Relaxed structures: Pnma PbBi2S4(001) on F-43m GaAs(100)

2 cells of PbBi2S4(001) on 6 of GaAs(100), with [010] along [01-1]; the film is strained by +2.0% and −2.1% in the plane and +0.6% along its normal. The learned potential PET-MAD placed the film on the substrate, for up to three pairs of terminations. DFT then relaxed up to 6 Å on each side of the interface, with the rest of the substrate held and the rest of the film rigid, and the same atoms of each slab alone.

The interface (48 As, 32 Bi, 48 Ga, 16 Pb and 64 S atoms), relaxed in r2SCAN+rVV10:
208
Lattice="0 7.9899 0 -11.9848 -3.9949 0 0 0 64" pbc="T T F"
Ga -7.989 -0.001 6.796
Ga -3.994 3.994 6.796
Ga 0.001 7.989 6.796
As -7.993 -2.287 6.891
As -3.998 1.708 6.891
As -7.996 2.286 6.891
As -0.006 2.286 6.891
As -0.003 5.703 6.891
As -4.001 6.281 6.891
Ga -9.991 -2 8.399
Ga -5.997 -1.999 8.398
Ga -9.992 1.996 8.398
Ga -5.996 1.995 8.399
Ga -2.002 1.996 8.398
Ga -2.001 5.99 8.399
As -9.986 -0.004 9.845
As -5.995 -0.003 9.846
As -1.996 -0.004 9.845
As -9.99 3.992 9.846
As -5.991 3.991 9.845
As -2 3.992 9.846
Ga -7.99 0 11.254
Ga -3.995 0 11.254
Ga 0 0 11.254
Ga -7.99 3.995 11.254
Ga -3.995 3.995 11.254
Ga 0 3.995 11.254
As -7.99 -1.998 12.666
As -7.99 1.998 12.666
As -3.995 1.998 12.666
As 0 1.998 12.666
As -3.995 5.992 12.666
As 0 5.992 12.666
Ga -9.987 -1.998 14.079
Ga -5.992 -1.997 14.079
Ga -9.987 1.997 14.079
Ga -5.992 1.998 14.079
Ga -1.997 1.998 14.079
Ga -1.997 5.992 14.079
As -9.987 0 15.491
As -5.992 0 15.491
As -1.997 0 15.491
As -9.987 3.995 15.491
As -5.992 3.995 15.491
As -1.997 3.995 15.491
Ga -7.99 0 16.903
Ga -3.995 0 16.903
Ga 0 0 16.903
Ga -7.99 3.995 16.903
Ga -3.995 3.995 16.903
Ga 0 3.995 16.903
As -7.99 -1.998 18.316
As -7.99 1.998 18.316
As -3.995 1.998 18.316
As 0 1.998 18.316
As -3.995 5.992 18.316
As 0 5.992 18.316
Ga -9.987 -1.998 19.728
Ga -5.992 -1.997 19.728
Ga -9.987 1.997 19.728
Ga -5.992 1.998 19.728
Ga -1.997 1.998 19.728
Ga -1.997 5.992 19.728
As -9.987 0 21.141
As -5.992 0 21.141
As -1.997 0 21.141
As -9.987 3.995 21.141
As -5.992 3.995 21.141
As -1.997 3.995 21.141
Ga -3.981 0 22.523
Ga -8.006 -0.002 22.566
Ga 0.001 0.002 22.581
Ga -8.004 3.993 22.55
Ga -3.98 3.996 22.553
Ga -0.002 3.996 22.577
As -3.974 1.977 23.92
As -3.972 6.015 23.922
As -8 -2.012 23.964
As -8 2.006 23.965
As -0.013 2.003 24.034
As -0.012 5.99 24.031
Ga -5.958 1.991 25.334
Ga -5.958 5.985 25.334
Ga -9.964 -2.042 25.437
Ga -2.06 1.943 25.441
Ga -9.966 2.028 25.437
Ga -2.055 6.056 25.44
As -6.323 -0.008 26.731
As -5.585 3.988 26.692
Ga -0.05 3.994 26.919
As -9.726 -0.007 26.983
As -1.836 0.009 27.009
As -10.127 3.988 26.974
As -2.345 4.006 26.958
Ga -7.782 3.978 27.476
Ga -4.153 -0.013 27.577
S -7.675 -2.152 29.071
S -7.67 2.104 29.061
Pb -10.371 -2.112 29.767
Pb -10.354 1.993 29.775
S -4.229 -0.063 29.941
Bi -2.393 2.02 30.295
S -4.203 3.936 30.267
Bi -2.394 5.839 30.272
Bi -6.868 -0.033 30.672
S -0.527 -0.059 30.789
S -0.499 3.934 30.799
Bi -6.865 3.963 30.815
S -9.443 -0.032 31.721
S -9.49 3.961 31.803
S -6.161 -1.943 32.588
S -6.159 1.878 32.592
S -2.597 1.931 33.006
S -2.596 5.968 32.993
Bi -0.768 -0.052 33.492
Bi -0.778 3.948 33.629
Bi -8.725 -2.02 33.723
Bi -8.724 1.944 33.721
Pb -5.054 -0.048 34.347
Pb -5.054 3.947 34.347
S -11.126 -2.03 35.025
S -11.126 1.965 35.025
S -7.759 -0.036 35.255
S -7.759 3.959 35.255
S -1.766 -0.037 36.301
S -1.766 3.958 36.301
S -5.135 1.962 36.529
S -5.135 5.957 36.529
Pb -11.044 -0.046 37.205
Pb -11.044 3.949 37.205
Bi -2.821 1.977 37.85
Bi -2.821 5.972 37.85
Bi -6.823 -0.034 37.953
Bi -6.823 3.961 37.953
S -8.669 -2.029 38.1
S -8.669 1.966 38.1
S -0.092 1.975 39.222
S -0.092 5.97 39.222
S -3.894 -0.044 39.639
S -3.894 3.951 39.639
S -7.304 -0.035 40.756
S -7.304 3.96 40.756
Bi -9.15 -2.031 40.904
Bi -9.15 1.964 40.904
Bi -1.169 -0.049 41.011
Bi -1.169 3.946 41.011
Pb -4.93 1.98 41.657
Pb -4.93 5.975 41.657
S -10.837 -0.032 42.331
S -10.837 3.963 42.331
S -2.223 1.967 42.561
S -2.223 5.962 42.561
S -8.212 -2.031 43.603
S -8.212 1.964 43.603
S -4.846 -0.031 43.831
S -4.846 3.964 43.831
Pb -10.92 -2.015 44.51
Pb -10.92 1.98 44.51
Bi -7.162 -0.046 45.154
Bi -7.162 3.949 45.154
Bi -3.156 1.964 45.256
Bi -3.156 5.958 45.256
S -1.312 -0.032 45.406
S -1.312 3.962 45.406
S -9.884 -0.044 46.521
S -9.884 3.951 46.521
S -6.082 -2.024 46.942
S -6.082 1.971 46.942
S -2.676 1.967 48.064
S -2.676 5.962 48.064
Bi -0.833 -0.031 48.212
Bi -0.833 3.964 48.212
Bi -8.812 -2.015 48.312
Bi -8.812 1.98 48.312
Pb -5.054 -0.048 48.954
Pb -5.054 3.947 48.954
S -11.126 -2.03 49.632
S -11.126 1.965 49.632
S -7.759 -0.036 49.862
S -7.759 3.959 49.862
S -1.766 -0.037 50.908
S -1.766 3.958 50.908
S -5.135 1.962 51.136
S -5.135 5.957 51.136
Pb -11.044 -0.046 51.812
Pb -11.044 3.949 51.812
Bi -2.845 1.96 52.356
Bi -2.845 5.955 52.356
S -8.698 -2.035 52.648
S -8.698 1.96 52.648
Bi -6.909 -0.039 52.761
Bi -6.909 3.956 52.761
S -0.013 1.962 53.797
S -0.013 5.957 53.797
S -4.074 -0.036 54.211
S -4.074 3.959 54.211
Bi -9.55 -2.03 55.386
S -7.453 -0.038 55.44
Bi -9.55 1.965 55.386
S -7.453 3.957 55.44
Bi -1.152 -0.035 55.742
Bi -1.152 3.959 55.742
Pb -4.837 1.962 55.995
Pb -4.837 5.957 55.995
S -10.815 -0.033 56.905
S -10.815 3.962 56.905
S -2.283 1.962 57.166
S -2.283 5.957 57.166

The strained slab of Pnma PbBi2S4(001) alone (32 Bi, 16 Pb and 64 S atoms), relaxed in r2SCAN+rVV10:
112
Lattice="0 7.9899 0 -11.9848 -3.9949 0 0 0 43.2" pbc="T T F"
S -8.266 -2.038 7.522
S -8.266 1.956 7.522
S -4.802 -0.042 7.8
S -4.803 3.953 7.799
Pb -10.825 -2.039 8.685
Pb -10.825 1.957 8.685
Bi -7.138 -0.042 8.938
Bi -7.138 3.953 8.937
S -1.443 -0.042 9.248
S -1.441 3.953 9.247
Bi -3.549 1.956 9.322
Bi -3.549 5.948 9.322
S -10.059 -0.041 10.47
S -10.059 3.954 10.47
S -5.995 1.955 10.896
S -5.995 5.95 10.896
Bi -0.901 -0.044 11.951
Bi -0.901 3.95 11.951
S -2.707 1.955 12.055
S -2.707 5.95 12.055
Bi -8.824 -2.037 12.323
Bi -8.824 1.958 12.323
Pb -5.044 -0.053 12.866
Pb -5.044 3.942 12.866
S -11.116 -2.036 13.543
S -11.116 1.959 13.543
S -7.749 -0.041 13.774
S -7.749 3.954 13.774
S -1.756 -0.043 14.819
S -1.756 3.952 14.819
S -5.125 1.957 15.047
S -5.125 5.952 15.047
Pb -11.034 -0.052 15.723
Pb -11.034 3.943 15.723
Bi -2.811 1.971 16.368
Bi -2.811 5.966 16.368
Bi -6.812 -0.039 16.471
Bi -6.812 3.956 16.471
S -8.659 -2.035 16.618
S -8.659 1.96 16.618
S -0.082 1.97 17.741
S -0.082 5.965 17.741
S -3.884 -0.05 18.158
S -3.884 3.945 18.158
S -7.294 -0.041 19.275
S -7.294 3.954 19.275
Bi -9.14 -2.036 19.422
Bi -9.14 1.959 19.422
Bi -1.159 -0.055 19.529
Bi -1.159 3.94 19.529
Pb -4.92 1.975 20.175
Pb -4.92 5.969 20.175
S -10.827 -0.037 20.849
S -10.827 3.957 20.849
S -2.213 1.962 21.079
S -2.213 5.957 21.079
S -8.202 -2.037 22.122
S -8.202 1.958 22.122
S -4.836 -0.037 22.349
S -4.836 3.958 22.349
Pb -10.91 -2.021 23.028
Pb -10.91 1.974 23.028
Bi -7.152 -0.051 23.672
Bi -7.152 3.943 23.672
Bi -3.146 1.958 23.775
Bi -3.146 5.953 23.775
S -1.302 -0.038 23.924
S -1.302 3.957 23.924
S -9.874 -0.05 25.04
S -9.874 3.945 25.04
S -6.072 1.965 25.46
S -6.072 5.96 25.46
S -2.666 1.961 26.582
S -2.666 5.956 26.582
Bi -0.823 -0.037 26.73
Bi -0.823 3.958 26.73
Bi -8.802 -2.02 26.831
Bi -8.802 1.974 26.831
Pb -5.044 -0.053 27.473
Pb -5.044 3.942 27.473
S -11.116 -2.036 28.15
S -11.116 1.959 28.15
S -7.749 -0.041 28.38
S -7.749 3.954 28.38
S -1.756 -0.043 29.426
S -1.756 3.952 29.426
S -5.125 1.957 29.655
S -5.125 5.952 29.655
Pb -11.034 -0.052 30.33
Pb -11.034 3.943 30.33
Bi -2.835 1.954 30.874
Bi -2.835 5.949 30.874
S -8.688 -2.04 31.166
S -8.688 1.955 31.166
Bi -6.899 -0.044 31.279
Bi -6.899 3.951 31.279
S -0.003 1.956 32.315
S -0.003 5.951 32.315
S -4.063 -0.042 32.729
S -4.063 3.953 32.729
Bi -9.54 -2.036 33.904
Bi -9.54 1.959 33.904
S -7.443 -0.044 33.958
S -7.443 3.951 33.958
Bi -1.141 -0.041 34.26
Bi -1.141 3.954 34.26
Pb -4.826 1.956 34.514
Pb -4.826 5.951 34.514
S -10.805 -0.039 35.423
S -10.805 3.956 35.423
S -2.272 1.956 35.685
S -2.272 5.951 35.685

The interface (48 As, 32 Bi, 48 Ga, 16 Pb and 64 S atoms), relaxed in r2SCAN+rVV10:
208
Lattice="0 7.9899 0 -11.9848 -3.9949 0 0 0 67.2" pbc="T T F"
As -7.987 -2.018 7.519
As -11.982 1.977 7.519
As -3.993 1.977 7.519
Ga -9.488 -2.001 9.304
Ga -6.496 -2.001 9.31
Ga -10.491 1.994 9.31
Ga -5.493 1.994 9.304
Ga -2.501 1.994 9.31
Ga -1.498 5.989 9.304
As -9.986 -0.004 10.632
As -5.993 -0.001 10.63
As -1.997 -0.004 10.632
As -9.988 3.994 10.63
As -5.992 3.991 10.632
As -1.998 3.994 10.63
Ga -7.99 0.022 12.063
Ga -3.996 -0.021 12.062
Ga 0 0.022 12.063
Ga -7.991 3.974 12.062
Ga -3.995 4.017 12.063
Ga -0.001 3.974 12.062
As -7.99 -1.998 13.478
As -7.99 1.998 13.478
As -3.995 1.998 13.478
As 0 1.998 13.478
As -3.995 5.992 13.478
As 0 5.992 13.478
Ga -9.987 -1.998 14.89
Ga -5.992 -1.997 14.89
Ga -9.987 1.997 14.89
Ga -5.992 1.998 14.89
Ga -1.997 1.998 14.89
Ga -1.997 5.992 14.89
As -9.987 0 16.303
As -5.992 0 16.303
As -1.997 0 16.303
As -9.987 3.995 16.303
As -5.992 3.995 16.303
As -1.997 3.995 16.303
Ga -7.99 0 17.715
Ga -3.995 0 17.715
Ga 0 0 17.715
Ga -7.99 3.995 17.715
Ga -3.995 3.995 17.715
Ga 0 3.995 17.715
As -7.99 -1.998 19.128
As -7.99 1.998 19.128
As -3.995 1.998 19.128
As 0 1.998 19.128
As -3.995 5.992 19.128
As 0 5.992 19.128
Ga -9.987 -1.998 20.54
Ga -5.992 -1.997 20.54
Ga -9.987 1.997 20.54
Ga -5.992 1.998 20.54
Ga -1.997 1.998 20.54
Ga -1.997 5.992 20.54
As -9.987 0 21.953
As -5.992 0 21.953
As -1.997 0 21.953
As -9.987 3.995 21.953
As -5.992 3.995 21.953
As -1.997 3.995 21.953
Ga -7.99 0 23.365
Ga -3.995 0 23.365
Ga 0 0 23.365
Ga -7.99 3.995 23.365
Ga -3.995 3.995 23.365
Ga 0 3.995 23.365
As -11.964 -1.996 24.735
As -4.021 1.991 24.747
As -7.981 -1.988 24.801
As -11.949 2.006 24.793
As -7.981 1.996 24.804
As -4.042 5.996 24.804
Ga -1.996 1.969 26.068
Ga -2.001 5.977 26.143
Ga -10.001 -1.955 26.181
Ga -5.97 1.976 26.22
Ga -6.031 -1.981 26.298
Ga -9.96 2.05 26.266
As -2.025 0.02 27.488
As -1.985 3.926 27.458
As -9.955 0.006 27.656
As -5.944 3.951 27.683
As -9.926 4.099 27.651
As -5.989 0.042 27.781
Ga -0.073 0.038 28.925
Ga -0.073 3.955 28.941
Ga -3.854 3.961 29.003
Ga -3.87 0.062 29.09
Ga -7.998 0.577 29.167
Ga -7.863 3.805 29.225
S -0.8 5.96 30.146
As -9.448 2.241 30.206
S -3.707 2.054 30.338
As -11.711 -2.023 30.39
As -3.184 5.935 30.415
S -6.61 4.715 31.071
S -6.72 0.459 31.343
Pb -9.575 4.759 32.316
Bi -1.516 1.99 32.486
Bi -5.694 2.646 32.602
Pb -9.392 0.97 32.756
Bi -5.589 -1.273 33.027
Bi -1.988 5.074 33.232
S -11.409 2.861 33.275
S -11.186 -1.246 33.48
S -7.831 2.802 34.234
S -7.848 -1.34 34.326
S -4.525 0.651 34.59
S -4.311 4.54 34.569
S -1.069 0.779 35.828
S -1.046 4.748 35.804
Bi -11.273 2.835 35.94
Bi -11.194 -1.291 36.141
Bi -7.042 0.75 36.178
Bi -7.087 4.746 36.235
Pb -3.316 2.718 36.811
Pb -3.316 6.713 36.811
S -9.388 0.736 37.488
S -9.388 4.731 37.488
S -6.022 -1.265 37.718
S -6.022 2.73 37.718
S -0.028 2.729 38.764
S -0.028 6.724 38.764
S -3.397 0.733 38.993
S -3.397 4.728 38.993
Pb -9.307 -1.276 39.668
Pb -9.307 2.72 39.668
Bi -1.083 0.748 40.313
Bi -1.083 4.743 40.313
Bi -5.085 -1.263 40.416
Bi -5.085 2.732 40.416
S -6.932 0.737 40.563
S -6.932 4.732 40.563
S -10.339 -3.249 41.686
S -10.339 0.746 41.686
S -2.157 2.722 42.103
S -2.157 6.717 42.103
S -5.567 -1.264 43.22
S -5.567 2.731 43.22
Bi -7.412 0.735 43.367
Bi -7.412 4.73 43.367
Bi -11.416 -1.278 43.474
Bi -11.416 2.717 43.474
Pb -3.192 0.751 44.12
Pb -3.192 4.746 44.12
S -9.1 -1.261 44.794
S -9.1 2.734 44.794
S -0.485 0.738 45.024
S -0.485 4.733 45.024
S -6.475 0.734 46.066
S -6.475 4.729 46.066
S -3.108 2.735 46.294
S -3.108 6.73 46.294
Pb -9.182 0.751 46.973
Pb -9.182 4.746 46.973
Bi -5.424 -1.275 47.617
Bi -5.424 2.72 47.617
Bi -1.419 0.734 47.72
Bi -1.419 4.729 47.72
S -11.56 -1.261 47.869
S -11.56 2.733 47.869
S -8.146 -1.273 48.984
S -8.146 2.722 48.984
S -4.344 0.742 49.406
S -4.344 4.737 49.406
S -0.939 0.738 50.527
S -0.939 4.733 50.527
Bi -11.08 -1.26 50.675
Bi -11.08 2.735 50.675
Bi -7.074 0.751 50.776
Bi -7.074 4.746 50.776
Pb -3.316 2.718 51.418
Pb -3.316 6.713 51.418
S -9.388 0.736 52.095
S -9.388 4.731 52.095
S -6.022 -1.265 52.325
S -6.022 2.73 52.325
S -0.028 2.729 53.371
S -0.028 6.724 53.371
S -3.397 0.733 53.599
S -3.397 4.728 53.599
Pb -9.307 -1.276 54.275
Pb -9.307 2.72 54.275
Bi -1.107 0.731 54.819
Bi -1.107 4.726 54.819
S -6.96 0.731 55.111
S -6.96 4.726 55.111
Bi -5.171 -1.268 55.224
Bi -5.171 2.727 55.224
S -10.261 -3.262 56.26
S -10.261 0.733 56.26
S -2.336 2.73 56.674
S -2.336 6.724 56.674
Bi -7.812 0.736 57.849
Bi -7.812 4.731 57.849
S -5.715 -1.267 57.903
S -5.715 2.728 57.903
Bi -11.399 -1.265 58.205
Bi -11.399 2.73 58.205
Pb -3.099 0.733 58.459
Pb -3.099 4.728 58.459
S -9.078 -1.262 59.368
S -9.078 2.733 59.368
S -0.545 0.733 59.63
S -0.545 4.728 59.63
